Relaxed structures: P63/mmc Nb2AlC(0001) on Cmc21 SrBi2Ta2O9(110)

8 cells of Nb2AlC(0001) on 1 of SrBi2Ta2O9(110), with [1-100] along [001]; the film is strained by +2.9% and +2.4% in the plane and −2.3% along its normal. The learned potential PET-MAD placed the film on the substrate, for up to three pairs of terminations. DFT then relaxed up to 6 Å on each side of the interface, with the rest of the substrate held and the rest of the film rigid, and the same atoms of each slab alone.

The interface (16 Al, 16 Bi, 16 C, 32 Nb, 72 O, 8 Sr and 16 Ta atoms), relaxed in r2SCAN+rVV10:
176
Lattice="5.518 0 0 0 12.6828 0 0 0 48" pbc="T T F"
O 4.384 2.935 6.641
Bi 5.144 12.446 7.544
O 4.402 6.857 7.616
O 2.932 0.794 7.77
O 2.576 4.728 7.795
Ta 3.066 2.692 7.86
Sr 0.105 4.697 7.91
O 3.942 10.881 8.272
O 1.067 10.964 8.284
Ta 3.025 6.511 8.749
O 1.325 2.687 9.066
O 4.146 2.891 9.349
Bi 5.328 9.42 9.35
O 2.636 8.227 9.404
O 5.325 0.382 9.545
Bi 2.518 11.798 9.64
O 1.29 5.866 9.83
O 4.091 5.793 10.107
Ta 0.131 2.049 10.464
O 1.242 10.315 10.894
O 4.011 10.302 10.94
Sr 2.751 3.953 11.045
O 0.146 3.862 11.254
Ta 0.133 6.027 11.369
O 0.121 7.863 11.472
O 1.548 1.545 11.683
Bi 2.526 8.796 11.762
O 4.291 1.6 11.884
O 1.605 5.697 12.621
Bi 5.305 11.14 12.713
O 4.364 5.646 12.852
O 2.911 12.071 13.109
Ta 2.833 1.266 13.18
O 2.891 3.369 13.406
Sr 0.034 3.321 13.62
O 1.296 9.641 13.568
O 4.055 9.617 13.674
Ta 2.833 5.368 14.096
O 1.41 1.364 14.522
O 4.169 1.327 14.687
O 2.911 7.098 14.832
Bi 5.305 8.108 14.87
Bi 2.546 10.609 15.086
O 0.152 11.62 15.124
O 1.41 4.707 15.269
O 4.169 4.671 15.434
Ta 0.073 0.667 15.86
Sr 2.792 2.714 16.336
O 1.296 9.101 16.282
O 4.055 9.077 16.388
O 0.132 2.666 16.55
Ta 0.073 4.769 16.777
O 0.152 6.647 16.847
O 1.605 0.389 17.105
Bi 2.546 7.578 17.244
O 4.364 0.338 17.335
O 1.605 4.49 18.021
Bi 5.305 9.933 18.112
O 4.364 4.439 18.252
O 2.911 10.864 18.509
Ta 2.833 0.059 18.579
O 2.891 2.162 18.806
Sr 0.034 2.114 19.02
O 1.296 8.434 18.968
O 4.055 8.41 19.074
Ta 2.833 4.161 19.496
O 1.41 0.157 19.922
O 4.169 0.12 20.087
O 2.911 5.891 20.232
Bi 5.305 6.901 20.27
Bi 2.546 9.402 20.486
O 0.152 10.413 20.524
O 1.41 3.501 20.669
O 4.169 3.464 20.834
Ta 0.073 12.143 21.26
Sr 2.792 1.507 21.736
O 1.296 7.894 21.682
O 4.055 7.87 21.788
O 0.132 1.459 21.95
Ta 0.073 3.562 22.176
O 0.152 5.44 22.247
O 1.605 11.865 22.504
Bi 2.546 6.371 22.643
O 4.364 11.813 22.735
O 1.583 3.139 23.386
Bi 5.291 8.668 23.455
O 4.34 3.142 23.591
Ta 2.825 11.659 23.985
O 2.754 9.793 24.173
O 2.94 0.907 24.3
O 1.202 7.276 24.258
O 3.905 7.351 24.327
Sr 0.068 1.046 24.408
Ta 2.85 3.211 24.853
O 2.806 4.942 25.161
O 1.464 11.795 25.54
Bi 2.462 8.186 25.655
O 4.217 11.652 25.668
O 1.433 2.445 26.062
O 0.302 9.419 26.108
O 4.199 2.537 26.265
Ta 0.089 11.087 26.768
Sr 2.816 0.563 27.011
O 0.119 0.518 27.548
Ta 0.109 2.529 27.543
Bi 1.642 5.328 27.63
Bi 4.593 6.938 27.718
O 4.711 10.52 28.502
O 1.798 11.621 28.712
O 1.832 2.131 28.776
O 4.508 3.662 28.777
O 1.798 8.658 28.86
Nb 0.68 0.594 29.819
Nb 0.881 3.763 30.032
Nb 3.64 5.291 29.953
Nb 0.897 7.046 29.998
Nb 3.56 8.55 29.958
Nb 0.879 10.138 29.975
Nb 3.601 11.689 30.027
Nb 3.624 2.204 30.056
C 2.607 0.58 31.134
C 5.459 2.19 31.234
C 2.717 3.775 31.239
C 5.437 5.387 31.185
C 2.713 6.962 31.159
C 5.448 8.536 31.183
C 2.691 10.158 31.197
C 5.429 11.718 31.189
Nb 1.788 5.376 32.336
Nb 4.534 6.959 32.34
Nb 4.52 10.117 32.349
Nb 4.524 0.599 32.373
Nb 1.758 2.164 32.376
Nb 4.534 3.778 32.409
Nb 1.776 8.56 32.379
Nb 1.725 11.726 32.365
Al 0.84 0.614 34.595
Al 3.599 2.199 34.595
Al 0.84 3.785 34.595
Al 3.599 5.37 34.595
Al 0.84 6.955 34.595
Al 3.599 8.541 34.595
Al 0.84 10.126 34.595
Al 3.599 11.712 34.595
Nb 4.521 0.612 36.783
Nb 1.762 2.197 36.783
Nb 4.521 3.783 36.783
Nb 1.762 5.368 36.783
Nb 4.521 6.953 36.783
Nb 1.762 8.539 36.783
Nb 4.521 10.124 36.783
Nb 1.762 11.709 36.783
C 2.681 0.612 37.991
C 5.44 2.197 37.991
C 2.681 3.783 37.991
C 5.44 5.368 37.991
C 2.681 6.953 37.991
C 5.44 8.539 37.991
C 2.681 10.124 37.991
C 5.44 11.709 37.991
Nb 0.843 0.61 39.199
Nb 3.602 2.195 39.199
Nb 0.843 3.78 39.199
Nb 3.602 5.366 39.199
Nb 0.843 6.951 39.199
Nb 3.602 8.536 39.199
Nb 0.843 10.122 39.199
Nb 3.602 11.707 39.199
Al 4.538 0.613 41.366
Al 1.779 2.199 41.366
Al 4.538 3.784 41.366
Al 1.779 5.369 41.366
Al 4.538 6.955 41.366
Al 1.779 8.54 41.366
Al 4.538 10.125 41.366
Al 1.779 11.711 41.366

The slab of Cmc21 SrBi2Ta2O9(110) alone (16 Bi, 72 O, 8 Sr and 16 Ta atoms), relaxed in r2SCAN+rVV10:
112
Lattice="5.518 0 0 0 12.6828 0 0 0 35.84" pbc="T T F"
O 4.384 2.935 6.884
Bi 5.144 12.446 7.787
O 4.402 6.857 7.859
O 2.932 0.794 8.013
O 2.576 4.728 8.038
Ta 3.066 2.692 8.104
Sr 0.105 4.697 8.153
O 3.942 10.881 8.515
O 1.067 10.964 8.528
Ta 3.025 6.511 8.993
O 1.325 2.687 9.309
O 4.146 2.891 9.592
O 2.636 8.227 9.647
Bi 5.328 9.42 9.593
O 5.325 0.382 9.788
Bi 2.518 11.798 9.884
O 1.29 5.866 10.073
O 4.091 5.793 10.35
Ta 0.131 2.049 10.707
O 1.242 10.315 11.137
O 4.011 10.302 11.183
Sr 2.751 3.953 11.288
O 0.146 3.862 11.498
Ta 0.133 6.027 11.612
O 0.121 7.863 11.715
O 1.548 1.545 11.927
Bi 2.526 8.796 12.005
O 4.291 1.6 12.127
O 1.605 5.697 12.865
Bi 5.305 11.14 12.956
O 4.364 5.646 13.095
Ta 2.833 1.266 13.423
O 2.911 12.071 13.352
O 2.891 3.369 13.649
O 1.296 9.641 13.811
Sr 0.034 3.321 13.863
O 4.055 9.617 13.918
Ta 2.833 5.368 14.34
O 1.41 1.364 14.765
O 4.169 1.327 14.93
O 2.911 7.098 15.075
Bi 5.305 8.108 15.113
Bi 2.546 10.609 15.33
O 0.152 11.62 15.367
O 1.41 4.707 15.513
O 4.169 4.671 15.677
Ta 0.073 0.667 16.103
O 1.296 9.101 16.525
Sr 2.792 2.714 16.58
O 4.055 9.077 16.632
O 0.132 2.666 16.794
Ta 0.073 4.769 17.02
O 0.152 6.647 17.091
O 1.605 0.389 17.348
Bi 2.546 7.578 17.487
O 4.364 0.338 17.578
O 1.605 4.49 18.264
Bi 5.305 9.933 18.356
O 4.364 4.439 18.495
Ta 2.833 0.059 18.823
O 2.911 10.864 18.752
O 2.891 2.162 19.049
O 1.296 8.434 19.211
Sr 0.034 2.114 19.263
O 4.055 8.41 19.317
Ta 2.833 4.161 19.74
O 1.41 0.157 20.165
O 4.169 0.12 20.33
O 2.911 5.891 20.475
Bi 5.305 6.901 20.513
Bi 2.546 9.402 20.73
O 0.152 10.413 20.767
O 1.41 3.501 20.913
O 4.169 3.464 21.077
Ta 0.073 12.143 21.503
O 1.296 7.894 21.925
Sr 2.792 1.507 21.98
O 4.055 7.87 22.032
O 0.132 1.459 22.193
Ta 0.073 3.562 22.42
O 0.152 5.44 22.49
O 1.605 11.865 22.748
Bi 2.546 6.371 22.887
O 4.364 11.813 22.978
O 1.54 3.236 23.718
Bi 5.292 8.696 23.814
O 4.311 3.276 23.916
O 2.88 9.641 24.128
Ta 2.885 11.477 24.225
O 2.899 0.966 24.356
Sr 5.503 0.867 24.559
O 1.256 7.204 24.656
O 4.008 7.188 24.704
Ta 2.883 2.781 25.132
O 1.323 11.705 25.483
O 4.051 11.645 25.767
Bi 5.286 5.713 25.962
O 2.563 4.439 26.065
Bi 2.583 8.086 26.236
O 5.379 9.278 26.216
O 1.381 1.936 26.25
O 4.086 2.148 26.538
Ta 0.263 10.99 26.851
O 3.828 6.537 27.311
O 1.187 6.632 27.324
Sr 2.861 0.138 27.675
Ta 0.304 2.137 27.743
O 5.324 0.101 27.815
O 0.182 4.036 27.829
O 1.655 10.659 27.969
Bi 2.377 5.066 28.063
O 1.639 1.91 28.946

The strained slab of P63/mmc Nb2AlC(0001) alone (16 Al, 16 C and 32 Nb atoms), relaxed in r2SCAN+rVV10:
64
Lattice="5.518 0 0 0 12.6828 0 0 0 25.6" pbc="T T F"
Nb 0.842 0.588 7.106
Nb 3.602 2.173 7.105
Nb 0.842 3.759 7.105
Nb 3.602 5.344 7.105
Nb 0.842 6.929 7.105
Nb 3.602 8.515 7.106
Nb 0.843 10.1 7.106
Nb 3.602 11.685 7.105
C 2.68 0.588 8.223
C 5.439 2.173 8.223
C 2.68 3.759 8.223
C 5.439 5.344 8.223
C 2.68 6.929 8.223
C 5.439 8.515 8.223
C 2.68 10.1 8.223
C 5.439 11.685 8.223
Nb 4.52 0.588 9.458
Nb 1.761 2.173 9.458
Nb 4.52 3.759 9.458
Nb 1.761 5.344 9.458
Nb 4.52 6.929 9.458
Nb 1.761 8.515 9.458
Nb 4.52 10.1 9.458
Nb 1.761 11.685 9.458
Al 0.835 0.589 11.681
Al 3.594 2.175 11.681
Al 0.835 3.76 11.681
Al 3.594 5.345 11.681
Al 0.835 6.931 11.681
Al 3.594 8.516 11.681
Al 0.835 10.101 11.681
Al 3.594 11.687 11.681
Nb 4.516 0.587 13.869
Nb 1.757 2.172 13.869
Nb 4.516 3.758 13.869
Nb 1.757 5.343 13.869
Nb 4.516 6.928 13.869
Nb 1.757 8.514 13.869
Nb 4.516 10.099 13.869
Nb 1.757 11.684 13.869
C 2.676 0.587 15.078
C 5.435 2.172 15.078
C 2.676 3.758 15.078
C 5.435 5.343 15.078
C 2.676 6.929 15.078
C 5.435 8.514 15.078
C 2.676 10.099 15.078
C 5.435 11.685 15.078
Nb 0.838 0.585 16.285
Nb 3.597 2.17 16.285
Nb 0.838 3.756 16.285
Nb 3.597 5.341 16.285
Nb 0.838 6.926 16.285
Nb 3.597 8.512 16.285
Nb 0.838 10.097 16.285
Nb 3.597 11.682 16.285
Al 4.532 0.588 18.452
Al 1.773 2.174 18.452
Al 4.532 3.759 18.452
Al 1.773 5.345 18.452
Al 4.532 6.93 18.452
Al 1.773 8.515 18.452
Al 4.532 10.101 18.452
Al 1.773 11.686 18.452

The interface (16 Al, 16 Bi, 16 C, 32 Nb, 72 O, 8 Sr and 16 Ta atoms), relaxed in r2SCAN+rVV10:
176
Lattice="5.518 0 0 0 12.6828 0 0 0 48" pbc="T T F"
O 1.288 2.88 6.658
O 1.29 6.803 7.493
Bi 5.273 12.46 7.51
O 3.264 0.934 7.557
O 3.148 4.703 7.73
Ta 2.679 2.717 7.805
Sr 0.076 4.666 7.923
O 1.182 10.9 8.272
O 4.048 10.924 8.277
Ta 2.616 6.498 8.681
O 4.353 2.807 9.193
O 1.596 2.759 9.318
Bi 5.343 9.416 9.33
O 2.967 8.201 9.373
O 0.129 0.379 9.505
Bi 2.545 11.751 9.663
O 1.507 5.699 9.939
O 4.311 5.867 9.914
Ta 0.049 2.052 10.46
O 1.322 10.308 10.883
O 4.072 10.301 10.941
Sr 2.893 3.949 11.039
O 0.139 3.878 11.273
Ta 0.047 5.983 11.357
O 0.293 7.828 11.401
O 1.54 1.565 11.758
O 4.296 1.582 11.838
Bi 2.533 8.765 11.792
O 1.605 5.697 12.621
Bi 5.305 11.14 12.712
O 4.364 5.646 12.851
O 2.911 12.071 13.108
Ta 2.833 1.266 13.179
O 2.891 3.369 13.405
Sr 0.034 3.321 13.619
O 1.296 9.641 13.567
O 4.055 9.617 13.674
Ta 2.833 5.368 14.096
O 1.41 1.364 14.522
O 4.169 1.327 14.687
O 2.911 7.098 14.832
Bi 5.305 8.108 14.869
Bi 2.546 10.609 15.086
O 0.152 11.62 15.124
O 1.41 4.707 15.269
O 4.169 4.671 15.434
Ta 0.073 0.667 15.859
Sr 2.792 2.714 16.336
O 1.296 9.101 16.282
O 4.055 9.077 16.388
O 0.132 2.666 16.55
Ta 0.073 4.769 16.776
O 0.152 6.647 16.847
O 1.605 0.389 17.104
Bi 2.546 7.578 17.243
O 4.364 0.338 17.334
O 1.605 4.49 18.021
Bi 5.305 9.933 18.112
O 4.364 4.439 18.251
O 2.911 10.864 18.508
Ta 2.833 0.059 18.579
O 2.891 2.162 18.805
Sr 0.034 2.114 19.019
O 1.296 8.434 18.967
O 4.055 8.41 19.074
Ta 2.833 4.161 19.496
O 1.41 0.157 19.922
O 4.169 0.12 20.086
O 2.911 5.891 20.232
Bi 5.305 6.901 20.269
Bi 2.546 9.402 20.486
O 0.152 10.413 20.523
O 1.41 3.501 20.669
O 4.169 3.464 20.834
Ta 0.073 12.143 21.259
Sr 2.792 1.507 21.736
O 1.296 7.894 21.681
O 4.055 7.87 21.788
O 0.132 1.459 21.95
Ta 0.073 3.562 22.176
O 0.152 5.44 22.247
O 1.605 11.865 22.504
Bi 2.546 6.371 22.643
O 4.364 11.813 22.734
Bi 5.396 8.716 23.419
O 1.479 3.098 23.451
O 4.227 3.09 23.495
Ta 2.891 11.658 24.001
O 1.429 7.455 24.225
O 2.811 9.812 24.171
O 2.733 0.909 24.338
Sr 0.096 1.007 24.417
O 4.101 7.32 24.363
Ta 2.831 3.142 24.834
O 2.763 4.919 24.995
O 4.23 11.772 25.605
Bi 2.809 8.223 25.742
O 1.378 11.697 25.752
O 4.231 2.389 26.066
O 5.33 9.255 26.126
O 1.416 2.5 26.22
Bi 0.653 5.756 26.195
Ta 0.007 10.894 26.814
Sr 2.83 0.586 27.013
Ta 5.5 3.183 27.357
Bi 3.684 5.653 27.685
O 4.323 11.66 28.348
O 1.167 10.464 28.525
O 4.043 2.398 28.742
O 1.275 3.885 28.823
O 4.026 8.846 28.815
O 1.28 7.296 28.852
Nb 0.398 5.618 29.934
Nb 0.319 8.754 29.917
Nb 3.173 10.389 29.905
Nb 3.109 3.987 29.975
Nb 3.082 7.291 29.962
Nb 0.345 11.948 29.95
Nb 3.202 0.921 30.124
Nb 0.339 2.397 30.061
C 4.971 7.213 31.143
C 4.962 10.399 31.138
C 2.235 2.421 31.229
C 4.973 4.032 31.188
C 2.188 5.635 31.155
C 2.192 8.845 31.153
C 2.192 11.981 31.151
C 4.958 0.833 31.273
Nb 1.295 4.062 32.348
Nb 4.051 5.647 32.307
Nb 1.282 7.226 32.326
Nb 4.038 8.806 32.313
Nb 1.271 10.38 32.311
Nb 1.278 0.833 32.365
Nb 4.062 2.482 32.412
Nb 4.035 11.926 32.359
Al 3.117 0.871 34.58
Al 0.358 2.456 34.58
Al 3.117 4.041 34.58
Al 0.358 5.627 34.58
Al 3.117 7.212 34.58
Al 0.358 8.797 34.58
Al 3.117 10.383 34.58
Al 0.358 11.968 34.58
Nb 1.28 0.868 36.768
Nb 4.04 2.454 36.768
Nb 1.28 4.039 36.768
Nb 4.04 5.624 36.768
Nb 1.28 7.21 36.768
Nb 4.04 8.795 36.768
Nb 1.28 10.38 36.768
Nb 4.04 11.966 36.768
C 4.959 0.869 37.976
C 2.2 2.454 37.976
C 4.959 4.039 37.976
C 2.2 5.625 37.976
C 4.959 7.21 37.976
C 2.2 8.795 37.976
C 4.959 10.38 37.976
C 2.2 11.966 37.976
Nb 3.121 0.866 39.184
Nb 0.362 2.452 39.184
Nb 3.121 4.037 39.184
Nb 0.362 5.622 39.184
Nb 3.121 7.207 39.184
Nb 0.362 8.793 39.184
Nb 3.121 10.378 39.184
Nb 0.362 11.964 39.184
Al 1.297 0.87 41.351
Al 4.056 2.455 41.351
Al 1.297 4.04 41.351
Al 4.056 5.626 41.351
Al 1.297 7.211 41.351
Al 4.056 8.797 41.351
Al 1.297 10.382 41.351
Al 4.056 11.967 41.351

The slab of Cmc21 SrBi2Ta2O9(110) alone (16 Bi, 72 O, 8 Sr and 16 Ta atoms), relaxed in r2SCAN+rVV10:
112
Lattice="5.518 0 0 0 12.6828 0 0 0 35.84" pbc="T T F"
O 1.288 2.88 6.906
O 1.29 6.803 7.741
O 3.264 0.934 7.805
Bi 5.273 12.46 7.758
O 3.148 4.703 7.978
Ta 2.679 2.717 8.053
Sr 0.076 4.666 8.171
O 1.182 10.9 8.52
O 4.048 10.924 8.525
Ta 2.616 6.498 8.929
O 4.353 2.807 9.441
O 1.596 2.759 9.566
O 2.967 8.201 9.621
Bi 5.343 9.416 9.578
O 0.129 0.379 9.753
Bi 2.545 11.751 9.911
O 1.507 5.699 10.187
O 4.311 5.867 10.162
Ta 0.049 2.052 10.707
O 1.322 10.308 11.131
O 4.072 10.301 11.189
Sr 2.893 3.949 11.287
O 0.139 3.878 11.521
Ta 0.047 5.983 11.604
O 0.293 7.828 11.649
O 1.54 1.565 12.006
Bi 2.533 8.765 12.04
O 4.296 1.582 12.085
O 1.605 5.697 12.869
Bi 5.305 11.14 12.96
O 4.364 5.646 13.099
Ta 2.833 1.266 13.427
O 2.911 12.071 13.356
O 2.891 3.369 13.653
O 1.296 9.641 13.815
Sr 0.034 3.321 13.867
O 4.055 9.617 13.922
Ta 2.833 5.368 14.344
O 1.41 1.364 14.77
O 4.169 1.327 14.934
O 2.911 7.098 15.08
Bi 5.305 8.108 15.117
Bi 2.546 10.609 15.334
O 0.152 11.62 15.372
O 1.41 4.707 15.517
O 4.169 4.671 15.682
Ta 0.073 0.667 16.107
O 1.296 9.101 16.529
Sr 2.792 2.714 16.584
O 4.055 9.077 16.636
O 0.132 2.666 16.798
Ta 0.073 4.769 17.024
O 0.152 6.647 17.095
O 1.605 0.389 17.352
Bi 2.546 7.578 17.491
O 4.364 0.338 17.582
O 1.605 4.49 18.269
Bi 5.305 9.933 18.36
O 4.364 4.439 18.499
Ta 2.833 0.059 18.827
O 2.911 10.864 18.756
O 2.891 2.162 19.053
O 1.296 8.434 19.215
Sr 0.034 2.114 19.267
O 4.055 8.41 19.322
Ta 2.833 4.161 19.744
O 1.41 0.157 20.169
O 4.169 0.12 20.334
O 2.911 5.891 20.48
Bi 5.305 6.901 20.517
Bi 2.546 9.402 20.734
O 0.152 10.413 20.771
O 1.41 3.501 20.917
O 4.169 3.464 21.081
Ta 0.073 12.143 21.507
O 1.296 7.894 21.929
Sr 2.792 1.507 21.984
O 4.055 7.87 22.036
O 0.132 1.459 22.198
Ta 0.073 3.562 22.424
O 0.152 5.44 22.495
O 1.605 11.865 22.752
Bi 2.546 6.371 22.891
O 4.364 11.813 22.982
O 1.542 3.256 23.762
O 4.298 3.259 23.844
Bi 5.296 8.734 23.788
O 3.049 9.678 24.196
Ta 2.809 11.524 24.242
O 2.898 0.947 24.339
Sr 0.139 0.876 24.566
O 1.313 7.21 24.666
O 4.087 7.198 24.716
Ta 2.813 2.781 25.143
O 1.547 11.632 25.693
O 4.265 11.809 25.667
Bi 5.323 5.766 25.931
O 2.9 4.441 26.113
O 0.182 9.302 26.246
O 4.361 2.069 26.281
Bi 2.607 8.088 26.265
O 1.585 2.025 26.396
Ta 5.372 11.004 26.924
O 1.308 6.575 27.32
O 3.963 6.605 27.324
Sr 2.836 0.17 27.66
Ta 5.438 2.108 27.805
O 0.401 0.135 27.891
O 0.551 3.866 28.084
Bi 2.529 5.05 28.109
O 4.042 10.723 28.113
O 4.018 1.983 28.918
